Relaxed crystal structures

BiSI (Pnma), relaxed in r2SCAN+rVV10:
{"group": "Pnma", "cell": {"a": 8.582, "b": 4.175, "c": 10.351}, "sites": [["Bi", "4c", 0.1302, 0.25, 0.1231], ["S", "4c", 0.8412, 0.25, 0.0482], ["I", "4c", 0.5086, 0.25, 0.8287]]}
